Relaxed structures from a DFT study of Mn substituting for Al at the (112)[1-10] symmetric tilt grain boundary in θ-CuAl2

They can include metastable forms and reference structures, such as a clean host or a free molecule. Learned potentials proposed many of the starting structures, and made any amorphous part.

A periodic cell (91 Al, 46 Cu and 1 Mn atoms, net moment 3 μB), relaxed in r2SCAN with the first 26 atoms held:
138
Lattice="8.4873 4.8752 0 0 9.7504 0 0 0 24.1337" pbc="T T T"
Cu 2.206 10.492 0.028
Al 5.259 6.214 0.235
Cu 5.397 8.657 0.212
Al 5.373 11.349 0.301
Al 1.018 3.475 0.866
Al 1.043 8.431 1.056
Cu 7.33 7.245 1.544
Cu 3.241 7.186 1.645
Cu 7.439 12.091 1.563
Cu 3.236 2.311 1.651
Al 3.938 4.649 1.85
Al 6.684 4.675 1.794
Al 3.839 9.618 1.832
Al 6.823 9.653 1.849
Cu 1.075 7.252 22.241
Cu 5.279 7.357 22.188
Al 4.603 9.841 22.171
Cu 5.276 12.266 22.185
Cu 1.073 2.346 22.286
Al 7.438 8.477 22.813
Al 7.352 13.242 23.09
Al 3.236 3.047 23.456
Al 3.141 7.976 23.458
Al 8.261 5.855 23.911
Al 8.46 10.733 23.936
Cu 2.489 5.522 24.067
Al 1.086 1.11 2.407
Al 1.129 5.884 2.396
Al 5.325 7.297 3.093
Al 5.345 12.128 3.081
Cu 7.454 6.043 3.744
Al 2.421 3.539 3.825
Cu 3.231 6.009 3.809
Al 2.443 8.413 3.835
Al 8.25 8.431 3.791
Cu 3.221 10.9 3.835
Cu 7.489 10.931 3.803
Al 8.257 13.329 3.77
Al 5.353 4.738 4.459
Al 5.353 9.612 4.476
Al 1.099 1.231 5.223
Al 1.115 6.104 5.227
Cu 7.486 4.843 5.84
Al 4.006 2.394 5.897
Cu 3.227 4.825 5.897
Al 3.996 7.268 5.898
Al 6.709 7.278 5.864
Cu 3.24 9.71 5.908
Cu 7.47 9.723 5.878
Al 6.708 12.165 5.883
Al 1.096 3.581 6.549
Al 1.127 8.457 6.545
Al 5.368 4.891 7.276
Al 5.353 9.846 7.334
Al 8.276 6.111 7.936
Cu 7.515 13.407 7.935
Cu 3.213 3.632 7.967
Al 2.448 6.103 7.973
Cu 3.244 8.532 8.005
Cu 7.469 8.525 7.957
Al 2.474 10.977 7.994
Al 8.269 10.998 7.951
Al 5.356 7.254 8.576
Al 5.375 12.213 8.755
Al 1.096 3.783 9.378
Al 1.135 8.677 9.374
Al 6.697 4.945 9.897
Al 6.709 9.883 9.898
Al 3.961 4.923 9.98
Al 4.015 9.819 10.048
Cu 3.224 2.49 10.111
Cu 3.221 7.284 10.094
Cu 7.494 7.294 10.082
Cu 7.541 12.234 10.114
Al 1.129 1.332 10.948
Al 1.137 6.152 10.897
Cu 5.461 3.277 11.332
Al 5.382 6.973 11.316
Al 8.272 8.746 11.869
Al 8.352 13.717 11.864
Cu 5.727 9.416 12.097
Al 3.115 8.526 12.221
Al 3.05 3.686 12.262
Mn 3.36 11.022 12.303
Cu 3.198 6.146 12.466
Al 7.316 11.27 12.573
Al 7.465 6.239 13.135
Cu 1.085 2.59 13.55
Al 5.09 4.929 13.521
Cu 1.038 7.457 13.537
Al 1.391 5.075 13.746
Cu 5.238 7.44 13.69
Cu 5.261 12.195 13.667
Al 1.603 9.934 13.836
Al 4.437 9.876 14.174
Al 7.287 8.838 14.469
Al 7.388 13.436 14.479
Al 3.131 2.465 15.051
Al 3.107 7.312 15.074
Cu 1.012 3.736 15.797
Cu 5.216 3.747 15.795
Al 6.02 6.178 15.848
Cu 1.01 8.596 15.819
Al 0.21 1.343 15.855
Al 0.236 6.216 15.876
Cu 5.253 8.547 15.946
Al 6.063 11.101 15.95
Al 3.125 5.021 16.483
Al 3.107 9.897 16.58
Al 7.389 8.531 17.287
Al 7.363 13.42 17.276
Al 1.771 2.48 17.915
Cu 1.018 4.911 17.916
Cu 5.249 4.915 17.933
Al 1.772 7.355 17.923
Cu 0.997 9.788 17.924
Al 4.482 12.248 17.95
Al 4.475 7.354 17.987
Cu 5.249 9.808 17.998
Al 7.373 6.187 18.582
Al 7.378 11.06 18.59
Al 3.134 4.849 19.341
Al 3.125 9.723 19.372
Cu 1.006 1.236 20.016
Al 0.205 3.612 19.982
Al 6.035 3.674 20.034
Cu 1.003 6.107 20.009
Cu 5.26 6.133 20.043
Al 0.217 8.495 19.999
Al 6.027 8.557 20.069
Cu 5.254 11.012 20.077
Al 3.127 2.503 20.692
Al 3.134 7.379 20.687
Al 7.382 5.938 21.373
Al 7.395 10.932 21.396
Al 1.723 4.748 21.908
Al 1.75 9.656 21.927
Al 4.55 4.925 22.074

A slab (91 Al, 46 Cu and 1 Mn atoms, net moment 3.6 μB), relaxed in r2SCAN with the first 26 atoms held:
138
Lattice="8.4873 4.8752 0 0 9.7504 0 0 0 36.73" pbc="T T F"
Al 4.653 9.861 16.33
Cu 5.326 12.283 16.344
Cu 1.134 2.365 16.442
Cu 1.128 7.278 16.404
Cu 5.34 7.372 16.353
Al 7.498 8.501 16.944
Al 7.402 13.268 17.236
Al 3.289 3.054 17.622
Al 3.202 7.982 17.62
Al 0.022 5.878 18.091
Al 8.321 5.877 18.073
Cu 2.542 5.522 18.235
Cu 2.274 10.495 18.33
Al 5.314 6.227 18.544
Cu 5.461 8.673 18.502
Al 5.428 11.358 18.605
Al 1.071 3.484 19.176
Al 1.094 8.432 19.334
Cu 7.394 7.242 19.864
Cu 7.496 12.094 19.878
Cu 3.29 2.313 19.969
Cu 3.291 7.186 19.957
Al 6.75 4.679 20.083
Al 3.899 9.619 20.14
Al 6.899 9.654 20.135
Al 3.986 4.658 20.159
Al 3.193 8.314 6.558
Al 3.161 3.501 6.988
Cu 3.201 6.039 7.207
Al 7.536 6.233 7.527
Al 1.089 4.994 7.624
Al 7.323 11.232 7.57
Al 5.275 4.938 7.655
Cu 5.262 7.45 7.79
Cu 1.144 7.451 7.793
Cu 1.1 2.562 7.903
Al 1.641 9.927 7.91
Cu 5.206 12.3 7.939
Al 4.595 9.968 7.98
Al 7.365 8.693 8.545
Mn 7.472 13.616 8.691
Al 3.219 7.403 9.35
Al 3.155 2.392 9.451
Cu 1.054 3.805 9.981
Cu 5.245 3.796 10.043
Al 6.054 6.197 10.029
Al 0.321 6.282 10.007
Cu 1.123 8.631 10.032
Cu 5.344 8.624 10.022
Al 0.31 1.321 10.053
Al 6.068 11.152 10.068
Al 3.176 5.055 10.681
Al 3.209 9.838 10.714
Al 7.436 8.569 11.418
Al 7.434 13.466 11.428
Al 1.811 2.521 12.087
Cu 1.057 4.959 12.082
Cu 5.3 4.96 12.143
Al 1.859 7.389 12.091
Al 4.559 7.404 12.107
Cu 1.074 9.823 12.121
Cu 5.327 9.848 12.13
Al 4.527 12.283 12.125
Al 7.436 11.115 12.745
Al 7.435 6.222 12.755
Al 3.18 4.888 13.525
Al 3.201 9.737 13.526
Al 0.252 3.651 14.139
Cu 1.07 1.275 14.186
Al 6.097 3.704 14.208
Cu 1.056 6.145 14.171
Cu 5.315 6.174 14.216
Al 0.267 8.529 14.161
Al 6.082 8.588 14.219
Cu 5.314 11.036 14.229
Al 3.189 2.529 14.853
Al 3.188 7.407 14.862
Al 7.441 5.949 15.54
Al 7.451 10.953 15.554
Al 1.778 4.774 16.069
Al 1.811 9.68 16.088
Al 4.599 4.947 16.246
Al 1.142 1.104 20.707
Al 1.184 5.896 20.693
Al 5.377 7.289 21.394
Al 5.402 12.124 21.386
Cu 7.509 6.038 22.043
Al 2.464 3.541 22.135
Cu 3.274 6.016 22.136
Al 2.486 8.416 22.136
Al 8.301 8.424 22.089
Cu 7.549 10.93 22.092
Al 8.31 13.327 22.069
Cu 3.27 10.902 22.158
Al 5.394 4.733 22.738
Al 5.396 9.607 22.741
Al 1.134 1.23 23.54
Al 1.153 6.108 23.551
Cu 7.523 4.835 24.133
Cu 3.243 4.811 24.215
Al 6.74 7.262 24.151
Cu 3.243 9.69 24.221
Cu 7.525 9.706 24.151
Al 6.74 12.141 24.151
Al 4.002 2.394 24.256
Al 4 7.267 24.251
Al 1.144 3.57 24.909
Al 1.145 8.449 24.906
Al 5.358 4.92 25.485
Al 5.359 9.794 25.489
Al 8.347 6.105 26.236
Cu 7.501 8.46 26.22
Al 8.345 10.982 26.243
Cu 7.502 13.341 26.21
Cu 3.228 3.639 26.36
Al 2.526 6.094 26.35
Cu 3.231 8.514 26.359
Al 2.53 10.969 26.355
Al 5.307 7.294 26.992
Al 5.308 12.172 26.99
Al 1.039 3.643 27.783
Al 6.473 5.003 27.847
Al 1.04 8.519 27.778
Al 6.471 9.878 27.852
Cu 7.356 7.353 28.542
Cu 7.355 12.232 28.536
Cu 3.259 2.389 28.595
Al 3.431 4.829 28.61
Cu 3.255 7.264 28.592
Al 3.433 9.702 28.616
Al 1.007 1.218 28.954
Al 1.003 6.095 28.953
Cu 5.362 3.726 29.607
Cu 5.363 8.602 29.613
Al 5.337 6.231 29.932
Al 5.338 11.107 29.939
Al 7.637 4.589 30.189
Al 7.635 9.47 30.197

A slab (91 Al, 46 Cu and 1 Mn atoms, net moment 3.7 μB), relaxed in r2SCAN with the first 26 atoms held:
138
Lattice="8.4873 4.8752 0 0 9.7504 0 0 0 36.73" pbc="T T F"
Al 4.653 9.861 16.33
Cu 5.326 12.283 16.344
Cu 1.134 2.365 16.442
Cu 1.128 7.278 16.404
Cu 5.34 7.372 16.353
Al 7.498 8.501 16.944
Al 7.402 13.268 17.236
Al 3.289 3.054 17.622
Al 3.202 7.982 17.62
Al 0.022 5.878 18.091
Al 8.321 5.877 18.073
Cu 2.542 5.522 18.235
Cu 2.274 10.495 18.33
Al 5.314 6.227 18.544
Cu 5.461 8.673 18.502
Al 5.428 11.358 18.605
Al 1.071 3.484 19.176
Al 1.094 8.432 19.334
Cu 7.394 7.242 19.864
Cu 7.496 12.094 19.878
Cu 3.29 2.313 19.969
Cu 3.291 7.186 19.957
Al 6.75 4.679 20.083
Al 3.899 9.619 20.14
Al 6.899 9.654 20.135
Al 3.986 4.658 20.159
Al 3.196 8.296 6.577
Al 3.189 3.452 7.165
Cu 3.188 6.019 7.2
Al 7.534 6.234 7.528
Al 7.322 11.107 7.526
Al 1.102 4.958 7.657
Al 5.262 4.963 7.702
Cu 1.134 7.433 7.808
Cu 5.247 7.442 7.824
Cu 1.083 2.537 7.938
Al 1.765 9.967 7.969
Al 4.608 9.97 7.996
Cu 5.292 12.291 7.956
Al 7.362 8.652 8.602
Al 7.502 13.524 8.595
Al 3.195 7.331 9.382
Mn 3.191 2.3 9.584
Cu 1.047 3.793 10.009
Cu 5.347 3.795 10.035
Al 0.306 6.216 10.032
Cu 1.068 8.598 10.013
Cu 5.317 8.604 10.047
Al 0.336 1.34 10.059
Al 6.081 6.227 10.058
Al 6.055 11.1 10.079
Al 3.198 4.956 10.661
Al 3.191 9.746 10.758
Al 7.429 8.581 11.438
Al 7.444 13.453 11.438
Al 1.849 2.515 12.085
Cu 1.065 4.947 12.107
Cu 5.322 4.962 12.139
Al 1.837 7.376 12.091
Al 4.538 7.392 12.121
Cu 1.062 9.805 12.118
Al 4.542 12.285 12.107
Cu 5.322 9.824 12.16
Al 7.447 6.223 12.749
Al 7.431 11.097 12.756
Al 3.194 4.9 13.523
Al 3.192 9.71 13.543
Al 0.264 3.644 14.149
Cu 1.076 1.27 14.175
Al 6.093 3.703 14.211
Cu 1.053 6.143 14.18
Cu 5.329 6.17 14.219
Al 0.265 8.521 14.172
Al 6.092 8.583 14.231
Cu 5.304 11.04 14.223
Al 3.188 2.535 14.844
Al 3.191 7.399 14.871
Al 7.45 5.95 15.54
Al 7.444 10.955 15.56
Al 1.781 4.774 16.073
Al 1.816 9.681 16.087
Al 4.598 4.946 16.244
Al 1.144 1.104 20.708
Al 1.185 5.898 20.694
Al 5.377 7.289 21.394
Al 5.402 12.126 21.386
Cu 7.51 6.038 22.042
Al 2.466 3.542 22.136
Cu 3.275 6.016 22.137
Al 2.487 8.417 22.136
Al 8.302 8.424 22.088
Cu 7.55 10.931 22.091
Al 8.312 13.327 22.069
Cu 3.271 10.903 22.159
Al 5.394 4.735 22.74
Al 5.397 9.606 22.74
Al 1.135 1.231 23.541
Al 1.154 6.11 23.552
Cu 7.523 4.835 24.133
Al 6.74 7.263 24.15
Cu 7.526 9.706 24.149
Cu 3.244 4.812 24.216
Cu 3.244 9.691 24.221
Al 6.742 12.141 24.152
Al 4.003 2.395 24.257
Al 4 7.268 24.252
Al 1.145 3.571 24.909
Al 1.146 8.45 24.907
Al 5.36 4.92 25.488
Al 5.36 9.794 25.486
Al 8.348 6.106 26.235
Cu 7.501 8.461 26.219
Al 8.345 10.981 26.244
Cu 7.503 13.341 26.211
Cu 3.228 3.639 26.36
Al 2.527 6.095 26.351
Cu 3.233 8.515 26.361
Al 2.531 10.969 26.356
Al 5.308 7.293 26.991
Al 5.308 12.174 26.99
Al 1.04 3.644 27.782
Al 6.48 5.004 27.85
Al 1.039 8.518 27.779
Al 6.467 9.878 27.85
Cu 7.355 7.358 28.541
Cu 7.355 12.228 28.538
Cu 3.258 2.388 28.594
Al 3.434 4.828 28.609
Cu 3.257 7.264 28.591
Al 3.427 9.702 28.621
Al 1.002 1.218 28.952
Al 1.006 6.095 28.955
Cu 5.363 3.726 29.607
Cu 5.361 8.601 29.612
Al 5.34 6.23 29.931
Al 5.335 11.106 29.938
Al 7.64 4.58 30.193
Al 7.633 9.475 30.195

A slab (91 Al, 46 Cu and 1 Mn atoms, net moment 4.1 μB), relaxed in r2SCAN with the first 26 atoms held:
138
Lattice="8.4873 4.8752 0 0 9.7504 0 0 0 36.73" pbc="T T F"
Al 4.653 9.861 16.33
Cu 5.326 12.283 16.344
Cu 1.134 2.365 16.442
Cu 1.128 7.278 16.404
Cu 5.34 7.372 16.353
Al 7.498 8.501 16.944
Al 7.402 13.268 17.236
Al 3.289 3.054 17.622
Al 3.202 7.982 17.62
Al 0.022 5.878 18.091
Al 8.321 5.877 18.073
Cu 2.542 5.522 18.235
Cu 2.274 10.495 18.33
Al 5.314 6.227 18.544
Cu 5.461 8.673 18.502
Al 5.428 11.358 18.605
Al 1.071 3.484 19.176
Al 1.094 8.432 19.334
Cu 7.394 7.242 19.864
Cu 7.496 12.094 19.878
Cu 3.29 2.313 19.969
Cu 3.291 7.186 19.957
Al 6.75 4.679 20.083
Al 3.899 9.619 20.14
Al 6.899 9.654 20.135
Al 3.986 4.658 20.159
Al 3.213 8.297 6.529
Al 3.185 3.481 6.996
Cu 3.199 6.024 7.17
Mn 7.282 11.021 7.522
Al 1.107 4.946 7.633
Al 7.572 6.181 7.56
Al 5.267 4.948 7.685
Cu 1.151 7.422 7.794
Cu 5.283 7.422 7.788
Cu 1.141 2.511 7.925
Al 4.673 9.929 7.943
Al 1.788 9.924 7.973
Cu 5.206 12.296 7.965
Al 7.403 8.618 8.598
Al 7.478 13.435 8.577
Al 3.209 7.407 9.326
Al 3.186 2.405 9.496
Cu 1.093 3.777 10.013
Cu 5.293 3.806 10.036
Al 0.309 6.214 9.99
Al 6.066 6.226 10.04
Cu 1.066 8.608 10.007
Cu 5.328 8.611 10.037
Al 0.319 1.336 10.066
Al 6.078 11.11 10.059
Al 3.186 5.072 10.682
Al 3.201 9.821 10.708
Al 7.441 8.575 11.433
Al 7.434 13.45 11.43
Al 1.845 2.511 12.104
Cu 1.068 4.946 12.102
Cu 5.313 4.962 12.137
Al 1.829 7.377 12.082
Al 4.532 7.401 12.117
Cu 1.066 9.812 12.107
Cu 5.324 9.836 12.141
Al 4.565 12.277 12.121
Al 7.44 6.223 12.747
Al 7.438 11.096 12.743
Al 3.189 4.886 13.524
Al 3.194 9.724 13.515
Cu 1.069 1.266 14.18
Al 0.257 3.644 14.151
Al 6.098 3.704 14.212
Cu 1.055 6.143 14.179
Cu 5.322 6.17 14.215
Al 0.271 8.524 14.164
Al 6.084 8.585 14.226
Cu 5.314 11.033 14.23
Al 3.189 2.525 14.85
Al 3.189 7.402 14.86
Al 7.443 5.954 15.541
Al 7.45 10.952 15.557
Al 1.781 4.774 16.071
Al 1.815 9.681 16.085
Al 4.599 4.947 16.244
Al 1.143 1.103 20.708
Al 1.184 5.896 20.693
Al 5.376 7.289 21.394
Al 5.403 12.125 21.387
Cu 7.509 6.038 22.043
Al 2.464 3.542 22.135
Cu 3.275 6.016 22.137
Al 2.487 8.416 22.136
Al 8.301 8.424 22.089
Cu 7.55 10.93 22.092
Al 8.311 13.327 22.07
Cu 3.27 10.902 22.158
Al 5.394 4.734 22.74
Al 5.397 9.606 22.74
Al 1.135 1.23 23.541
Al 1.153 6.109 23.551
Cu 7.523 4.835 24.133
Cu 3.243 4.811 24.216
Al 6.74 7.263 24.151
Cu 3.244 9.69 24.221
Cu 7.526 9.706 24.151
Al 6.741 12.142 24.151
Al 4.002 2.394 24.256
Al 4 7.267 24.251
Al 1.145 3.57 24.908
Al 1.146 8.45 24.907
Al 5.359 4.92 25.488
Al 5.359 9.795 25.487
Al 8.348 6.106 26.235
Cu 7.501 8.462 26.22
Al 8.346 10.982 26.243
Cu 7.503 13.341 26.211
Cu 3.228 3.639 26.36
Al 2.527 6.095 26.35
Cu 3.232 8.515 26.36
Al 2.531 10.969 26.355
Al 5.308 7.293 26.992
Al 5.308 12.174 26.991
Al 1.04 3.644 27.782
Al 6.479 5.004 27.849
Al 1.039 8.52 27.778
Al 6.469 9.88 27.851
Cu 7.356 7.358 28.542
Cu 7.356 12.231 28.537
Cu 3.259 2.39 28.595
Al 3.435 4.829 28.608
Cu 3.257 7.265 28.592
Al 3.429 9.703 28.619
Al 1.005 1.22 28.954
Al 1.006 6.096 28.954
Cu 5.364 3.728 29.608
Cu 5.362 8.603 29.613
Al 5.34 6.232 29.931
Al 5.337 11.108 29.938
Al 7.641 4.585 30.19
Al 7.633 9.478 30.196

A slab (91 Al, 46 Cu and 1 Mn atoms, net moment 4.1 μB), relaxed in r2SCAN with the first 26 atoms held:
138
Lattice="8.4873 4.8752 0 0 9.7504 0 0 0 36.73" pbc="T T F"
Al 4.653 9.861 16.33
Cu 5.326 12.283 16.344
Cu 1.134 2.365 16.442
Cu 1.128 7.278 16.404
Cu 5.34 7.372 16.353
Al 7.498 8.501 16.944
Al 7.402 13.268 17.236
Al 3.289 3.054 17.622
Al 3.202 7.982 17.62
Al 0.022 5.878 18.091
Al 8.321 5.877 18.073
Cu 2.542 5.522 18.235
Cu 2.274 10.495 18.33
Al 5.314 6.227 18.544
Cu 5.461 8.673 18.502
Al 5.428 11.358 18.605
Al 1.071 3.484 19.176
Al 1.094 8.432 19.334
Cu 7.394 7.242 19.864
Cu 7.496 12.094 19.878
Cu 3.29 2.313 19.969
Cu 3.291 7.186 19.957
Al 6.75 4.679 20.083
Al 3.899 9.619 20.14
Al 6.899 9.654 20.135
Al 3.986 4.658 20.159
Al 3.204 8.314 6.541
Al 3.199 3.481 6.976
Cu 3.196 6.043 7.184
Al 7.553 6.23 7.541
Al 7.321 11.101 7.54
Al 1.125 4.961 7.657
Al 5.257 4.968 7.691
Cu 1.131 7.435 7.792
Cu 5.268 7.443 7.805
Cu 1.135 2.538 7.917
Cu 5.262 12.293 7.93
Al 1.748 9.944 7.953
Al 4.637 9.949 7.977
Al 7.389 8.646 8.605
Al 7.488 13.519 8.595
Al 3.202 7.397 9.349
Al 3.203 2.399 9.468
Cu 1.093 3.789 10.002
Cu 5.311 3.795 10.025
Al 0.331 6.22 10.021
Al 6.064 6.237 10.044
Cu 1.066 8.615 10.008
Cu 5.324 8.626 10.041
Al 0.315 1.347 10.061
Al 6.082 11.108 10.081
Al 3.2 5.055 10.679
Al 3.193 9.833 10.71
Al 7.441 8.579 11.435
Al 7.437 13.453 11.436
Al 1.837 2.514 12.095
Cu 1.076 4.947 12.101
Cu 5.316 4.962 12.13
Al 1.841 7.389 12.085
Al 4.543 7.404 12.113
Cu 1.063 9.821 12.104
Cu 5.322 9.841 12.147
Al 4.556 12.283 12.12
Al 7.439 6.228 12.746
Al 7.441 11.098 12.755
Al 3.196 4.879 13.526
Al 3.19 9.727 13.516
Al 0.258 3.646 14.149
Cu 1.066 1.268 14.18
Al 6.096 3.704 14.208
Cu 1.062 6.145 14.174
Cu 5.324 6.171 14.213
Al 0.272 8.526 14.164
Al 6.089 8.586 14.227
Cu 5.315 11.037 14.231
Al 3.187 2.524 14.854
Al 3.194 7.406 14.863
Al 7.441 5.95 15.543
Al 7.454 10.948 15.559
Al 1.78 4.773 16.07
Al 1.822 9.681 16.082
Al 4.6 4.946 16.24
Al 1.134 1.105 20.71
Al 1.172 5.895 20.694
Al 5.381 7.304 21.39
Al 5.403 12.122 21.382
Al 2.454 3.536 22.101
Cu 3.276 6.033 22.099
Cu 7.499 6.038 22.068
Al 2.489 8.419 22.14
Al 8.28 8.43 22.106
Cu 3.272 10.892 22.146
Cu 7.545 10.923 22.116
Al 8.309 13.326 22.086
Al 5.407 4.74 22.74
Al 5.409 9.613 22.797
Al 1.147 1.197 23.531
Al 1.153 6.117 23.544
Cu 3.27 4.828 24.127
Al 4.101 2.377 24.154
Cu 7.54 4.828 24.167
Al 4.027 7.264 24.221
Al 6.746 7.266 24.218
Cu 3.278 9.689 24.219
Cu 7.515 9.705 24.213
Al 6.81 12.14 24.219
Al 1.124 3.557 24.762
Al 1.167 8.456 24.918
Al 5.429 4.889 25.525
Al 5.399 9.777 25.65
Cu 3.272 3.564 26.134
Al 2.43 6.11 26.203
Al 8.258 6.098 26.292
Cu 3.291 8.512 26.346
Cu 7.468 8.485 26.348
Al 2.542 10.958 26.302
Cu 7.553 13.37 26.289
Al 8.228 10.929 26.368
Al 5.436 7.207 26.976
Al 5.384 12.18 26.955
Al 1.198 3.556 27.442
Al 1.135 8.326 27.83
Al 4.098 4.894 27.912
Al 7.14 4.781 28.426
Cu 3.415 7.2 28.492
Cu 7.431 12.091 28.525
Cu 3.277 2.491 28.585
Al 3.389 9.667 28.592
Cu 7.441 7.201 28.709
Al 7.462 9.641 28.692
Al 1.107 1.148 28.832
Mn 1.344 5.848 28.809
Cu 5.388 8.54 29.317
Cu 5.374 3.65 29.59
Al 5.392 11.041 29.569
Al 5.352 6.175 29.898
Al 0.928 3.485 30.082
Al 3.266 4.556 30.419

A slab (92 Al and 46 Cu atoms), relaxed in r2SCAN with the first 26 atoms held:
138
Lattice="8.4873 4.8752 0 0 9.7504 0 0 0 36.73" pbc="T T F"
Al 4.653 9.861 16.33
Cu 5.326 12.283 16.344
Cu 1.134 2.365 16.442
Cu 1.128 7.278 16.404
Cu 5.34 7.372 16.353
Al 7.498 8.501 16.944
Al 7.402 13.268 17.236
Al 3.289 3.054 17.622
Al 3.202 7.982 17.62
Al 0.022 5.878 18.091
Al 8.321 5.877 18.073
Cu 2.542 5.522 18.235
Cu 2.274 10.495 18.33
Al 5.314 6.227 18.544
Cu 5.461 8.673 18.502
Al 5.428 11.358 18.605
Al 1.071 3.484 19.176
Al 1.094 8.432 19.334
Cu 7.394 7.242 19.864
Cu 7.496 12.094 19.878
Cu 3.29 2.313 19.969
Cu 3.291 7.186 19.957
Al 6.75 4.679 20.083
Al 3.899 9.619 20.14
Al 6.899 9.654 20.135
Al 3.986 4.658 20.159
Al 3.203 8.315 6.54
Al 3.198 3.481 6.975
Cu 3.196 6.043 7.182
Al 7.552 6.23 7.542
Al 7.32 11.101 7.538
Al 1.125 4.962 7.656
Al 5.256 4.968 7.691
Cu 1.13 7.436 7.79
Cu 5.267 7.444 7.805
Cu 1.134 2.538 7.917
Cu 5.261 12.294 7.93
Al 1.748 9.945 7.953
Al 4.637 9.95 7.976
Al 7.389 8.647 8.604
Al 7.488 13.519 8.595
Al 3.201 7.397 9.348
Al 3.202 2.4 9.469
Cu 1.093 3.79 10.002
Cu 5.31 3.795 10.025
Al 0.331 6.22 10.021
Al 6.062 6.238 10.045
Cu 1.065 8.616 10.008
Cu 5.324 8.627 10.04
Al 0.314 1.348 10.061
Al 6.082 11.109 10.08
Al 3.2 5.057 10.68
Al 3.193 9.833 10.71
Al 7.44 8.58 11.434
Al 7.436 13.454 11.436
Al 1.837 2.514 12.095
Cu 1.075 4.947 12.101
Cu 5.315 4.962 12.13
Al 1.842 7.39 12.085
Al 4.542 7.405 12.113
Cu 1.063 9.821 12.104
Cu 5.322 9.841 12.146
Al 4.556 12.284 12.12
Al 7.439 6.229 12.746
Al 7.441 11.098 12.755
Al 3.196 4.88 13.526
Al 3.19 9.727 13.516
Al 0.257 3.646 14.149
Cu 1.066 1.268 14.181
Al 6.097 3.704 14.208
Cu 1.062 6.146 14.174
Cu 5.325 6.172 14.213
Al 0.272 8.526 14.164
Al 6.088 8.587 14.227
Cu 5.314 11.037 14.23
Al 3.188 2.524 14.854
Al 3.194 7.407 14.863
Al 7.441 5.951 15.543
Al 7.454 10.947 15.559
Al 1.78 4.773 16.07
Al 1.821 9.681 16.083
Al 4.599 4.946 16.24
Al 1.137 1.105 20.711
Al 1.172 5.897 20.695
Al 5.383 7.302 21.39
Al 5.402 12.118 21.382
Al 2.459 3.535 22.102
Cu 3.277 6.033 22.099
Cu 7.506 6.037 22.068
Al 2.492 8.418 22.143
Al 8.286 8.428 22.1
Cu 7.543 10.919 22.114
Al 8.312 13.323 22.083
Cu 3.271 10.89 22.153
Al 5.413 4.735 22.73
Al 5.402 9.605 22.798
Al 1.154 1.191 23.538
Al 1.155 6.111 23.544
Cu 3.279 4.828 24.125
Al 4.098 2.373 24.164
Cu 7.55 4.822 24.168
Al 4.032 7.263 24.23
Al 6.757 7.264 24.218
Cu 3.276 9.677 24.234
Cu 7.51 9.697 24.202
Al 6.801 12.143 24.206
Al 1.134 3.563 24.772
Al 1.174 8.436 24.914
Al 5.45 4.909 25.504
Al 5.395 9.759 25.651
Cu 3.291 3.576 26.14
Al 2.438 6.092 26.22
Al 8.282 6.106 26.277
Cu 7.487 8.484 26.348
Al 8.211 10.932 26.321
Al 2.559 10.967 26.31
Cu 7.559 13.368 26.296
Cu 3.287 8.495 26.381
Al 5.395 12.159 26.936
Al 5.431 7.224 27.01
Al 1.23 3.677 27.452
Al 1.123 8.422 27.791
Al 4.21 4.903 27.869
Al 7.141 4.818 28.435
Cu 7.444 12.11 28.535
Cu 3.275 2.537 28.577
Cu 3.342 7.143 28.556
Al 3.369 9.678 28.625
Al 7.366 9.664 28.613
Cu 7.446 7.247 28.746
Al 1.109 1.208 28.776
Al 1.213 6.006 28.912
Cu 5.343 8.549 29.365
Cu 5.374 3.679 29.619
Al 5.362 11.071 29.591
Al 5.37 6.193 29.928
Al 0.884 3.549 30.099
Al 3.227 4.643 30.346
